Relaxed structures from a DFT study of gaseous RuBr2(CO)2; name: dibromodicarbonylruthenium

They can include metastable forms and fragments. An ion may have rearranged or come apart. Learned potentials proposed many of the starting structures.

The neutral form of RuBr2(CO)2 (2 Br, 2 C, 2 O and 1 Ru atoms, singlet), relaxed in ωB97X-D3(BJ):
7
pbc="F F F"
Ru -0.679 -0.391 0.27
Br -0.551 -0.084 2.65
Br -1.67 -1.195 -1.767
C -0.268 1.295 -0.254
O -0.003 2.349 -0.581
C 1.045 -0.848 -0.056
O 2.126 -1.127 -0.262

The cation of RuBr2(CO)2 (2 Br, 2 C, 2 O and 1 Ru atoms, charge +1, doublet), relaxed in ωB97X-D3(BJ):
7
pbc="F F F"
Ru 0.071 0.898 0.111
Br 1.698 0.93 1.783
Br -1.5 1.583 -1.474
C -0.954 -0.482 0.84
O -1.561 -1.323 1.269
C 0.884 -0.405 -0.95
O 1.363 -1.201 -1.579

The anion of RuBr2(CO)2 (2 Br, 2 C, 2 O and 1 Ru atoms, charge -1, doublet), relaxed in ωB97X-D3(BJ):
7
pbc="F F F"
Ru -0.375 -0.229 0.145
Br -0.721 -2.324 1.524
Br -2.866 0.15 -0.111
C -0.116 1.302 -0.858
O 0.059 2.253 -1.479
C 1.443 -0.5 0.334
O 2.576 -0.653 0.445
